Relaxed structures: P4/nmm NdSF(001) on R-3m RbLaSe2(0001)

9 cells of NdSF(001) on 8 of RbLaSe2(0001), with [120] along [11-20]; the film is strained by +2.6% and −4.2% in the plane and +1.2% along its normal. The learned potential PET-MAD placed the film on the substrate, for up to three pairs of terminations. DFT then relaxed up to 6 Å on each side of the interface, with the rest of the substrate held and the rest of the film rigid, and the same atoms of each slab alone.

The interface (54 F, 24 La, 54 Nd, 24 Rb, 54 S and 48 Se atoms), relaxed in r2SCAN+rVV10:
258
Lattice="4.4428 -7.6952 0 15.5498 3.8476 0 0 0 60.48" pbc="T T F"
Rb 6.632 -3.869 7.512
Rb 15.517 -3.869 7.512
Rb 4.41 -0.021 7.512
Rb 13.296 -0.021 7.512
Se 8.875 -5.135 9.511
Se 6.654 -1.287 9.511
Se 15.539 -1.287 9.511
Se 13.318 2.561 9.511
Se 4.443 -5.13 9.552
Se 13.329 -5.13 9.552
Se 2.222 -1.282 9.552
Se 11.107 -1.282 9.552
La 8.904 -2.554 11.113
La 17.79 -2.554 11.113
La 6.683 1.293 11.113
La 15.569 1.293 11.113
La 6.639 -6.425 11.152
La 4.418 -2.578 11.152
La 13.303 -2.578 11.152
La 11.082 1.27 11.152
Se 2.221 -3.848 12.743
Se 6.664 -3.848 12.743
Se 11.107 -3.848 12.743
Se 15.55 -3.848 12.743
Se 0 0 12.743
Se 4.443 0 12.743
Se 8.886 0 12.743
Se 13.328 0 12.743
Rb 4.443 -5.13 15.072
Rb 8.886 -5.13 15.072
Rb 13.328 -5.13 15.072
Rb 2.221 -1.282 15.072
Rb 6.664 -1.282 15.072
Rb 11.107 -1.282 15.072
Rb 15.55 -1.283 15.072
Rb 13.328 2.565 15.072
Se 6.664 -6.413 17.4
Se 4.443 -2.565 17.4
Se 8.886 -2.565 17.4
Se 13.328 -2.565 17.4
Se 17.771 -2.565 17.4
Se 6.664 1.283 17.4
Se 11.107 1.282 17.4
Se 15.55 1.282 17.4
La 2.221 -3.848 19.015
La 6.664 -3.848 19.015
La 11.107 -3.848 19.015
La 15.55 -3.848 19.015
La 0 0 19.015
La 4.443 0 19.015
La 8.886 0 19.015
La 13.328 0 19.015
Se 4.443 -5.13 20.629
Se 8.886 -5.13 20.629
Se 13.328 -5.13 20.629
Se 2.221 -1.282 20.629
Se 6.664 -1.282 20.629
Se 11.107 -1.282 20.629
Se 15.55 -1.283 20.629
Se 13.328 2.565 20.629
Rb 6.664 -6.413 22.958
Rb 4.443 -2.565 22.958
Rb 8.886 -2.565 22.958
Rb 13.328 -2.565 22.958
Rb 17.771 -2.565 22.958
Rb 6.664 1.283 22.958
Rb 11.107 1.282 22.958
Rb 15.55 1.282 22.958
Se 4.465 -7.681 25.269
Se 6.644 -3.86 25.258
Se 15.528 -3.861 25.257
Se 2.245 -3.836 25.268
Se 11.131 -3.837 25.267
Se 4.421 -0.014 25.255
Se 8.907 0.013 25.268
Se 13.309 -0.012 25.254
La 4.426 -5.14 26.932
La 8.9 -5.126 26.856
La 13.311 -5.143 26.932
La 2.203 -1.294 26.931
La 6.675 -1.274 26.858
La 11.091 -1.292 26.927
La 15.562 -1.276 26.855
La 13.341 2.571 26.857
Se 8.868 -2.58 28.439
Se 17.749 -2.58 28.439
Se 6.639 1.266 28.448
Se 15.526 1.264 28.446
Se 6.689 -6.406 28.491
Se 13.348 -2.552 28.492
Se 4.462 -2.547 28.496
Se 11.132 1.292 28.49
Rb 6.698 -3.826 30.566
Rb 15.557 -3.83 30.575
Rb 4.455 0.019 30.616
Rb 13.364 0.013 30.604
S 7.13 -5.723 33.512
S 11.034 -5.741 33.542
S 2.94 -1.857 33.535
S 6.834 -1.885 33.518
S 10.827 -1.865 33.54
S 14.753 -1.878 33.503
S 18.706 -1.88 33.549
S 10.591 1.984 33.53
S 14.482 1.953 33.531
Nd 12.896 -3.805 34.535
Nd 0.81 0.043 34.511
Nd 8.714 0.048 34.507
Nd 16.62 0.051 34.517
Nd 4.994 -3.805 34.577
Nd 8.977 -3.796 34.552
Nd 16.874 -3.797 34.594
Nd 4.768 0.048 34.622
Nd 12.652 0.045 34.613
F 5.141 -5.736 36.084
F 9.077 -5.711 36.109
F 3.028 -3.794 36.106
F 6.988 -3.802 36.098
F 10.937 -3.8 36.105
F 14.878 -3.793 36.1
F 18.845 -3.808 36.107
F 4.891 -1.886 36.114
F 8.832 -1.87 36.077
F 12.792 -1.891 36.099
F 16.726 -1.864 36.09
F 6.754 0.037 36.108
F 14.648 0.038 36.102
F 2.776 0.057 36.106
F 10.674 0.056 36.108
F 8.591 1.966 36.074
F 12.537 1.974 36.116
F 16.486 1.971 36.07
Nd 7.104 -5.722 37.725
Nd 11.063 -5.725 37.723
Nd 2.905 -1.874 37.724
Nd 6.869 -1.88 37.726
Nd 10.807 -1.876 37.723
Nd 14.762 -1.877 37.725
Nd 18.71 -1.877 37.722
Nd 10.555 1.975 37.725
Nd 14.522 1.968 37.724
S 5.01 -3.8 38.573
S 8.959 -3.8 38.573
S 12.909 -3.8 38.573
S 16.858 -3.8 38.573
S 0.814 0.048 38.573
S 4.764 0.048 38.573
S 8.713 0.048 38.573
S 12.662 0.048 38.573
S 16.611 0.048 38.573
S 7.108 -5.724 40.617
S 11.058 -5.724 40.617
S 2.912 -1.877 40.617
S 6.862 -1.877 40.617
S 10.811 -1.877 40.617
S 14.76 -1.877 40.617
S 18.709 -1.877 40.617
S 10.564 1.971 40.617
S 14.513 1.971 40.617
Nd 5.009 -3.8 41.499
Nd 8.959 -3.8 41.499
Nd 12.908 -3.8 41.499
Nd 16.857 -3.8 41.499
Nd 0.813 0.048 41.499
Nd 4.763 0.048 41.499
Nd 8.712 0.048 41.499
Nd 12.661 0.048 41.499
Nd 16.61 0.048 41.499
F 5.133 -5.724 43.085
F 9.082 -5.724 43.085
F 3.035 -3.8 43.083
F 6.984 -3.8 43.083
F 10.933 -3.8 43.083
F 14.883 -3.8 43.083
F 18.832 -3.8 43.083
F 4.886 -1.876 43.085
F 8.835 -1.876 43.085
F 12.785 -1.876 43.085
F 16.734 -1.876 43.085
F 2.788 0.048 43.083
F 6.737 0.047 43.083
F 10.687 0.048 43.083
F 14.636 0.048 43.083
F 8.589 1.972 43.085
F 12.538 1.971 43.085
F 16.487 1.971 43.085
Nd 7.108 -5.724 44.669
Nd 11.057 -5.724 44.669
Nd 2.912 -1.877 44.669
Nd 6.861 -1.876 44.669
Nd 10.81 -1.876 44.669
Nd 14.759 -1.877 44.669
Nd 18.708 -1.877 44.669
Nd 10.563 1.971 44.669
Nd 14.512 1.971 44.669
S 5.01 -3.8 45.552
S 8.959 -3.8 45.552
S 12.909 -3.8 45.552
S 16.858 -3.8 45.552
S 0.814 0.048 45.552
S 4.764 0.048 45.552
S 8.713 0.048 45.552
S 12.662 0.048 45.552
S 16.611 0.048 45.552
S 7.108 -5.724 47.596
S 11.058 -5.724 47.596
S 2.912 -1.877 47.596
S 6.862 -1.877 47.596
S 10.811 -1.877 47.596
S 14.76 -1.877 47.596
S 18.709 -1.877 47.596
S 10.564 1.971 47.596
S 14.513 1.971 47.596
Nd 5.009 -3.8 48.523
Nd 8.958 -3.8 48.523
Nd 12.907 -3.8 48.523
Nd 16.856 -3.8 48.523
Nd 0.813 0.047 48.523
Nd 4.762 0.047 48.523
Nd 8.711 0.047 48.523
Nd 12.66 0.047 48.523
Nd 16.61 0.047 48.523
F 5.137 -5.726 50.167
F 9.086 -5.726 50.167
F 3.042 -3.802 50.173
F 6.991 -3.802 50.173
F 10.94 -3.802 50.173
F 14.889 -3.802 50.173
F 18.838 -3.802 50.173
F 4.89 -1.878 50.167
F 8.839 -1.878 50.167
F 12.788 -1.878 50.167
F 16.737 -1.878 50.167
F 2.795 0.046 50.173
F 6.744 0.046 50.173
F 10.693 0.046 50.173
F 14.643 0.046 50.173
F 8.592 1.969 50.167
F 12.541 1.97 50.167
F 16.491 1.97 50.167
Nd 7.114 -5.728 51.837
Nd 11.063 -5.728 51.837
Nd 2.918 -1.88 51.837
Nd 6.867 -1.88 51.837
Nd 10.816 -1.88 51.837
Nd 14.765 -1.88 51.837
Nd 18.715 -1.88 51.837
Nd 10.569 1.967 51.837
Nd 14.519 1.967 51.837
S 5.014 -3.799 52.824
S 8.963 -3.799 52.824
S 12.913 -3.799 52.824
S 16.862 -3.799 52.824
S 0.818 0.049 52.824
S 4.768 0.049 52.824
S 8.717 0.049 52.824
S 12.666 0.049 52.824
S 16.615 0.049 52.824

The strained slab of P4/nmm NdSF(001) alone (54 F, 54 Nd and 54 S atoms), relaxed in r2SCAN+rVV10:
162
Lattice="4.4428 -7.6952 0 15.5498 3.8476 0 0 0 33.6" pbc="T T F"
S 7.108 -5.726 7.266
S 11.057 -5.726 7.266
S 2.912 -1.878 7.266
S 6.861 -1.878 7.266
S 10.811 -1.878 7.266
S 14.76 -1.878 7.266
S 18.709 -1.878 7.266
S 10.564 1.97 7.266
S 14.513 1.97 7.266
Nd 5.011 -3.802 8.234
Nd 8.96 -3.802 8.234
Nd 12.909 -3.802 8.234
Nd 16.858 -3.802 8.234
Nd 0.815 0.045 8.234
Nd 4.764 0.045 8.234
Nd 8.713 0.045 8.234
Nd 12.662 0.045 8.234
Nd 16.611 0.045 8.234
F 5.134 -5.726 9.813
F 9.083 -5.726 9.813
F 3.036 -3.802 9.829
F 6.985 -3.802 9.829
F 10.934 -3.802 9.829
F 14.883 -3.802 9.829
F 18.833 -3.802 9.829
F 4.887 -1.878 9.813
F 8.837 -1.878 9.813
F 12.786 -1.878 9.813
F 16.735 -1.878 9.813
F 2.789 0.045 9.829
F 6.738 0.045 9.829
F 10.688 0.045 9.829
F 14.637 0.045 9.829
F 8.59 1.969 9.813
F 12.539 1.969 9.813
F 16.488 1.969 9.813
Nd 7.109 -5.726 11.402
Nd 11.058 -5.726 11.402
Nd 2.913 -1.878 11.402
Nd 6.862 -1.878 11.402
Nd 10.811 -1.878 11.402
Nd 14.76 -1.878 11.402
Nd 18.709 -1.878 11.402
Nd 10.564 1.969 11.402
Nd 14.513 1.969 11.402
S 5.01 -3.802 12.289
S 8.96 -3.802 12.289
S 12.909 -3.802 12.289
S 16.858 -3.802 12.289
S 0.814 0.046 12.289
S 4.764 0.046 12.289
S 8.713 0.046 12.289
S 12.662 0.046 12.289
S 16.611 0.046 12.289
S 7.109 -5.726 14.333
S 11.058 -5.726 14.333
S 2.913 -1.878 14.333
S 6.862 -1.878 14.333
S 10.811 -1.878 14.333
S 14.76 -1.878 14.333
S 18.709 -1.878 14.333
S 10.564 1.969 14.333
S 14.513 1.969 14.333
Nd 5.009 -3.802 15.216
Nd 8.959 -3.802 15.216
Nd 12.908 -3.802 15.216
Nd 16.857 -3.802 15.216
Nd 0.814 0.046 15.216
Nd 4.763 0.046 15.216
Nd 8.712 0.046 15.216
Nd 12.661 0.046 15.216
Nd 16.61 0.046 15.216
F 5.133 -5.726 16.802
F 9.082 -5.726 16.802
F 3.035 -3.802 16.8
F 6.984 -3.802 16.8
F 10.933 -3.802 16.8
F 14.883 -3.802 16.8
F 18.832 -3.802 16.8
F 4.886 -1.878 16.802
F 8.836 -1.878 16.802
F 12.785 -1.878 16.802
F 16.734 -1.878 16.802
F 2.788 0.046 16.8
F 6.737 0.046 16.8
F 10.687 0.046 16.8
F 14.636 0.046 16.8
F 8.589 1.97 16.802
F 12.538 1.97 16.802
F 16.487 1.97 16.802
Nd 7.108 -5.726 18.386
Nd 11.057 -5.726 18.386
Nd 2.912 -1.878 18.386
Nd 6.861 -1.878 18.386
Nd 10.81 -1.878 18.386
Nd 14.759 -1.878 18.386
Nd 18.709 -1.878 18.386
Nd 10.563 1.969 18.386
Nd 14.512 1.969 18.386
S 5.01 -3.802 19.268
S 8.96 -3.802 19.268
S 12.909 -3.802 19.268
S 16.858 -3.802 19.268
S 0.814 0.046 19.268
S 4.764 0.046 19.268
S 8.713 0.046 19.268
S 12.662 0.046 19.268
S 16.611 0.046 19.268
S 7.109 -5.726 21.312
S 11.058 -5.726 21.312
S 2.913 -1.878 21.312
S 6.862 -1.878 21.312
S 10.811 -1.878 21.312
S 14.76 -1.878 21.312
S 18.709 -1.878 21.312
S 10.564 1.969 21.312
S 14.513 1.969 21.312
Nd 5.009 -3.802 22.239
Nd 8.958 -3.802 22.239
Nd 12.907 -3.802 22.239
Nd 16.857 -3.802 22.239
Nd 0.813 0.045 22.239
Nd 4.762 0.045 22.239
Nd 8.711 0.045 22.239
Nd 12.66 0.045 22.239
Nd 16.61 0.045 22.239
F 5.137 -5.728 23.883
F 9.086 -5.728 23.883
F 3.042 -3.804 23.889
F 6.991 -3.804 23.889
F 10.94 -3.804 23.889
F 14.889 -3.804 23.889
F 18.839 -3.804 23.889
F 4.89 -1.88 23.883
F 8.839 -1.88 23.883
F 12.788 -1.88 23.883
F 16.738 -1.88 23.883
F 2.795 0.044 23.889
F 6.744 0.044 23.889
F 10.694 0.044 23.889
F 14.643 0.044 23.889
F 8.592 1.968 23.883
F 12.541 1.968 23.883
F 16.491 1.968 23.883
Nd 7.114 -5.73 25.553
Nd 11.063 -5.73 25.553
Nd 2.918 -1.882 25.553
Nd 6.867 -1.882 25.553
Nd 10.816 -1.882 25.553
Nd 14.766 -1.882 25.553
Nd 18.715 -1.882 25.553
Nd 10.57 1.966 25.553
Nd 14.519 1.966 25.553
S 5.014 -3.801 26.54
S 8.964 -3.801 26.54
S 12.913 -3.801 26.54
S 16.862 -3.801 26.54
S 0.818 0.047 26.54
S 4.768 0.047 26.54
S 8.717 0.047 26.54
S 12.666 0.047 26.54
S 16.615 0.047 26.54
